Relaxed structures from a DFT study of the reaction H* + H* → H2(g) (recombinative desorption) at the two atoms of one dimer (Si-H and C-H) on otherwise clean Si(001)-2×1

They can include metastable forms and reference structures, such as a clean host or a free molecule. Learned potentials proposed many of the starting structures, and made any amorphous part.

A slab (CH34Si111), relaxed in r2SCAN+rVV10 with the first 64 atoms held:
146
Lattice="15.3748 0 0 0 15.3748 0 0 0 22.5" pbc="T T F"
H 1.922 0.789 6
H 5.766 0.789 6
H 9.609 0.789 6
H 13.453 0.789 6
H 1.922 3.055 6
H 5.766 3.055 6
H 9.609 3.055 6
H 13.453 3.055 6
H 1.922 4.633 6
H 5.766 4.633 6
H 9.609 4.633 6
H 13.453 4.633 6
H 1.922 6.899 6
H 5.766 6.899 6
H 9.609 6.899 6
H 13.453 6.899 6
H 1.922 8.476 6
H 5.766 8.476 6
H 9.609 8.476 6
H 13.453 8.476 6
H 1.922 10.742 6
H 5.766 10.742 6
H 9.609 10.742 6
H 13.453 10.742 6
H 1.922 12.32 6
H 5.766 12.32 6
H 9.609 12.32 6
H 13.453 12.32 6
H 1.922 14.586 6
H 5.766 14.586 6
H 9.609 14.586 6
H 13.453 14.586 6
Si 1.922 1.922 6.968
Si 5.766 1.922 6.968
Si 9.609 1.922 6.968
Si 13.453 1.922 6.968
Si 1.922 5.766 6.968
Si 5.766 5.766 6.968
Si 9.609 5.766 6.968
Si 13.453 5.766 6.968
Si 1.922 9.609 6.968
Si 5.766 9.609 6.968
Si 9.609 9.609 6.968
Si 13.453 9.609 6.968
Si 1.922 13.453 6.968
Si 5.766 13.453 6.968
Si 9.609 13.453 6.968
Si 13.453 13.453 6.968
Si 0 1.922 8.327
Si 3.844 1.922 8.327
Si 7.687 1.922 8.327
Si 11.531 1.922 8.327
Si 0 5.766 8.327
Si 3.844 5.766 8.327
Si 7.687 5.766 8.327
Si 11.531 5.766 8.327
Si 0 9.609 8.327
Si 3.844 9.609 8.327
Si 7.687 9.609 8.327
Si 11.531 9.609 8.327
Si 0 13.453 8.327
Si 3.844 13.453 8.327
Si 7.687 13.453 8.327
Si 11.531 13.453 8.327
Si 3.908 0 9.683
Si 7.675 0 9.689
Si 11.588 0 9.686
Si 15.351 0 9.691
Si 3.868 3.848 9.694
Si 7.625 3.844 9.684
Si 11.557 3.842 9.68
Si 15.304 3.849 9.692
Si 3.908 7.687 9.682
Si 7.65 7.687 9.664
Si 11.601 7.687 9.666
Si 15.371 7.687 9.678
Si 3.868 11.527 9.694
Si 7.625 11.531 9.684
Si 11.557 11.533 9.68
Si 15.304 11.525 9.692
Si 1.951 0 10.939
Si 1.891 3.846 10.942
Si 9.592 3.82 10.925
Si 1.958 7.688 10.945
Si 9.627 7.688 10.88
Si 1.89 11.528 10.942
Si 9.592 11.555 10.925
Si 9.64 0 10.957
Si 5.796 0 11.145
Si 5.791 7.687 11.142
Si 13.491 7.688 11.117
Si 13.469 0 11.153
Si 5.749 3.858 11.162
Si 13.411 3.86 11.164
Si 5.749 11.516 11.162
Si 13.41 11.515 11.164
Si 9.568 5.76 12.184
Si 9.568 9.616 12.184
Si 1.92 1.922 12.267
Si 9.612 1.922 12.282
Si 1.92 5.766 12.274
Si 1.92 9.609 12.275
Si 1.919 13.452 12.266
Si 9.612 13.453 12.28
Si 5.767 1.925 12.556
Si 13.442 1.93 12.562
Si 5.795 5.789 12.578
Si 13.421 5.81 12.566
Si 5.795 9.586 12.577
Si 13.421 9.565 12.566
Si 13.442 13.445 12.563
Si 5.767 13.45 12.556
Si 11.325 6.038 13.734
Si 11.324 9.337 13.735
Si 3.734 1.818 13.803
Si 11.413 1.878 13.821
Si 0.103 2.03 13.802
Si 7.796 2.031 13.809
Si 0.094 5.668 13.805
Si 7.869 5.745 13.792
Si 3.744 5.879 13.809
Si 3.745 9.498 13.81
Si 7.868 9.629 13.792
Si 0.094 9.707 13.806
Si 0.104 13.343 13.803
Si 7.796 13.342 13.809
Si 11.412 13.497 13.82
Si 3.733 13.559 13.803
Si 0.989 0 14.536
Si 8.678 -0.001 14.54
Si 2.852 3.85 14.536
Si 0.995 7.687 14.544
Si 2.851 11.526 14.536
Si 10.516 3.957 14.563
C 10.754 7.687 14.591
Si 10.513 11.418 14.562
Si 8.781 7.687 14.828
Si 10.895 0 15.238
Si 8.305 3.887 15.208
Si 8.302 11.486 15.209
Si 3.213 0.001 15.261
Si 0.624 3.848 15.259
Si 3.215 7.688 15.271
Si 0.624 11.527 15.26
H 11.152 7.687 15.614
H 8.574 7.686 16.305

A slab (CH32Si111), relaxed in r2SCAN+rVV10 with the first 64 atoms held:
144
Lattice="15.3748 0 0 0 15.3748 0 0 0 22.5" pbc="T T F"
H 1.922 0.789 6
H 5.766 0.789 6
H 9.609 0.789 6
H 13.453 0.789 6
H 1.922 3.055 6
H 5.766 3.055 6
H 9.609 3.055 6
H 13.453 3.055 6
H 1.922 4.633 6
H 5.766 4.633 6
H 9.609 4.633 6
H 13.453 4.633 6
H 1.922 6.899 6
H 5.766 6.899 6
H 9.609 6.899 6
H 13.453 6.899 6
H 1.922 8.476 6
H 5.766 8.476 6
H 9.609 8.476 6
H 13.453 8.476 6
H 1.922 10.742 6
H 5.766 10.742 6
H 9.609 10.742 6
H 13.453 10.742 6
H 1.922 12.32 6
H 5.766 12.32 6
H 9.609 12.32 6
H 13.453 12.32 6
H 1.922 14.586 6
H 5.766 14.586 6
H 9.609 14.586 6
H 13.453 14.586 6
Si 1.922 1.922 6.968
Si 5.766 1.922 6.968
Si 9.609 1.922 6.968
Si 13.453 1.922 6.968
Si 1.922 5.766 6.968
Si 5.766 5.766 6.968
Si 9.609 5.766 6.968
Si 13.453 5.766 6.968
Si 1.922 9.609 6.968
Si 5.766 9.609 6.968
Si 9.609 9.609 6.968
Si 13.453 9.609 6.968
Si 1.922 13.453 6.968
Si 5.766 13.453 6.968
Si 9.609 13.453 6.968
Si 13.453 13.453 6.968
Si 0 1.922 8.327
Si 3.844 1.922 8.327
Si 7.687 1.922 8.327
Si 11.531 1.922 8.327
Si 0 5.766 8.327
Si 3.844 5.766 8.327
Si 7.687 5.766 8.327
Si 11.531 5.766 8.327
Si 0 9.609 8.327
Si 3.844 9.609 8.327
Si 7.687 9.609 8.327
Si 11.531 9.609 8.327
Si 0 13.453 8.327
Si 3.844 13.453 8.327
Si 7.687 13.453 8.327
Si 11.531 13.453 8.327
Si 3.908 0 9.684
Si 7.675 0 9.692
Si 11.59 0 9.687
Si 15.352 0 9.689
Si 3.862 3.847 9.692
Si 7.613 3.841 9.675
Si 11.558 3.84 9.675
Si 15.302 3.85 9.692
Si 3.915 7.687 9.686
Si 7.67 7.687 9.678
Si 11.596 7.687 9.674
Si 15.371 7.687 9.679
Si 3.862 11.528 9.692
Si 7.613 11.534 9.675
Si 11.558 11.535 9.675
Si 15.301 11.525 9.692
Si 1.951 0 10.94
Si 1.888 3.847 10.942
Si 9.581 3.793 10.897
Si 1.961 7.688 10.943
Si 9.64 7.688 10.922
Si 1.888 11.529 10.942
Si 9.581 11.581 10.897
Si 9.642 0 10.96
Si 5.795 0 11.147
Si 5.804 7.687 11.15
Si 13.49 7.688 11.121
Si 13.471 0 11.151
Si 5.742 3.852 11.158
Si 13.409 3.862 11.165
Si 5.742 11.522 11.157
Si 13.409 11.513 11.165
Si 9.592 5.712 12.184
Si 9.591 9.663 12.185
Si 1.919 1.923 12.267
Si 9.608 1.922 12.277
Si 1.921 5.767 12.273
Si 1.921 9.609 12.273
Si 1.919 13.453 12.267
Si 9.608 13.453 12.276
Si 5.769 1.924 12.558
Si 13.444 1.93 12.558
Si 5.79 5.778 12.578
Si 13.424 5.809 12.572
Si 5.79 9.597 12.577
Si 13.424 9.565 12.571
Si 13.444 13.445 12.558
Si 5.769 13.45 12.559
Si 3.734 1.817 13.803
Si 11.414 1.882 13.812
Si 0.103 2.03 13.802
Si 7.799 2.037 13.811
Si 7.86 5.644 13.798
Si 0.097 5.668 13.806
Si 3.743 5.876 13.811
Si 11.343 6.041 13.767
Si 11.343 9.335 13.767
Si 3.743 9.501 13.811
Si 0.097 9.704 13.806
Si 7.859 9.729 13.798
Si 0.103 13.342 13.802
Si 7.799 13.336 13.811
Si 11.414 13.494 13.812
Si 3.734 13.559 13.803
C 10.656 7.688 14.328
Si 8.855 7.687 14.418
Si 0.984 -0.001 14.537
Si 8.677 -0.001 14.529
Si 2.85 3.848 14.539
Si 0.998 7.686 14.546
Si 2.85 11.528 14.54
Si 10.534 3.953 14.585
Si 10.534 11.423 14.585
Si 10.895 0.001 15.229
Si 3.209 0.001 15.26
Si 0.622 3.847 15.258
Si 8.308 3.847 15.284
Si 3.22 7.688 15.272
Si 0.621 11.526 15.258
Si 8.309 11.526 15.283

A slab (CH32Si111), relaxed in r2SCAN+rVV10 with the first 64 atoms held:
144
Lattice="15.3748 0 0 0 15.3748 0 0 0 22.5" pbc="T T F"
H 1.922 0.789 6
H 5.766 0.789 6
H 9.609 0.789 6
H 13.453 0.789 6
H 1.922 3.055 6
H 5.766 3.055 6
H 9.609 3.055 6
H 13.453 3.055 6
H 1.922 4.633 6
H 5.766 4.633 6
H 9.609 4.633 6
H 13.453 4.633 6
H 1.922 6.899 6
H 5.766 6.899 6
H 9.609 6.899 6
H 13.453 6.899 6
H 1.922 8.476 6
H 5.766 8.476 6
H 9.609 8.476 6
H 13.453 8.476 6
H 1.922 10.742 6
H 5.766 10.742 6
H 9.609 10.742 6
H 13.453 10.742 6
H 1.922 12.32 6
H 5.766 12.32 6
H 9.609 12.32 6
H 13.453 12.32 6
H 1.922 14.586 6
H 5.766 14.586 6
H 9.609 14.586 6
H 13.453 14.586 6
Si 1.922 1.922 6.968
Si 5.766 1.922 6.968
Si 9.609 1.922 6.968
Si 13.453 1.922 6.968
Si 1.922 5.766 6.968
Si 5.766 5.766 6.968
Si 9.609 5.766 6.968
Si 13.453 5.766 6.968
Si 1.922 9.609 6.968
Si 5.766 9.609 6.968
Si 9.609 9.609 6.968
Si 13.453 9.609 6.968
Si 1.922 13.453 6.968
Si 5.766 13.453 6.968
Si 9.609 13.453 6.968
Si 13.453 13.453 6.968
Si 0 1.922 8.327
Si 3.844 1.922 8.327
Si 7.687 1.922 8.327
Si 11.531 1.922 8.327
Si 0 5.766 8.327
Si 3.844 5.766 8.327
Si 7.687 5.766 8.327
Si 11.531 5.766 8.327
Si 0 9.609 8.327
Si 3.844 9.609 8.327
Si 7.687 9.609 8.327
Si 11.531 9.609 8.327
Si 0 13.453 8.327
Si 3.844 13.453 8.327
Si 7.687 13.453 8.327
Si 11.531 13.453 8.327
Si 3.867 0 9.693
Si 7.634 0 9.693
Si 11.544 0 9.691
Si 15.31 0 9.684
Si 3.903 3.843 9.684
Si 7.665 3.837 9.679
Si 11.595 3.84 9.682
Si 15.342 3.849 9.697
Si 3.859 7.687 9.686
Si 7.629 7.687 9.666
Si 11.56 7.687 9.671
Si 15.324 7.687 9.67
Si 3.903 11.532 9.684
Si 7.665 11.537 9.679
Si 11.594 11.534 9.682
Si 15.342 11.525 9.697
Si 1.892 0 10.94
Si 1.947 3.845 10.94
Si 9.633 3.789 10.926
Si 1.892 7.687 10.944
Si 9.584 7.687 10.903
Si 1.946 11.53 10.94
Si 9.633 11.586 10.926
Si 9.585 0 10.967
Si 13.422 0 11.147
Si 5.795 3.835 11.143
Si 5.749 7.687 11.127
Si 13.448 7.687 11.118
Si 5.795 11.539 11.143
Si 5.749 0 11.157
Si 13.46 3.867 11.171
Si 13.46 11.508 11.171
Si 9.649 5.735 12.179
Si 9.65 9.639 12.178
Si 1.924 1.923 12.265
Si 9.623 1.912 12.303
Si 1.92 5.764 12.271
Si 1.92 9.611 12.271
Si 1.923 13.452 12.266
Si 9.622 13.462 12.303
Si 5.757 5.772 12.536
Si 5.756 9.602 12.535
Si 5.78 1.924 12.573
Si 13.453 1.927 12.555
Si 13.419 5.814 12.573
Si 13.42 9.561 12.574
Si 13.453 13.448 12.554
Si 5.78 13.45 12.572
Si 7.829 5.739 13.717
Si 7.829 9.634 13.715
Si 0.109 1.816 13.801
Si 7.808 1.799 13.848
Si 3.737 2.032 13.805
Si 11.444 2.069 13.834
Si 3.738 5.656 13.807
Si 0.096 5.881 13.803
Si 11.34 5.971 13.779
Si 11.34 9.403 13.778
Si 0.096 9.492 13.804
Si 3.737 9.72 13.807
Si 3.737 13.344 13.805
Si 11.444 13.308 13.833
Si 0.108 13.556 13.802
Si 7.807 13.576 13.848
Si 8.938 7.687 14.344
C 10.726 7.687 14.287
Si 2.85 0 14.535
Si 8.786 3.787 14.532
Si 0.981 3.851 14.535
Si 2.859 7.688 14.537
Si 0.98 11.522 14.537
Si 8.784 11.587 14.531
Si 10.571 0.001 14.569
Si 10.976 4.003 15.186
Si 10.974 11.372 15.183
Si 0.629 -0.001 15.259
Si 8.346 0 15.3
Si 3.208 3.843 15.265
Si 0.642 7.686 15.263
Si 3.207 11.532 15.265
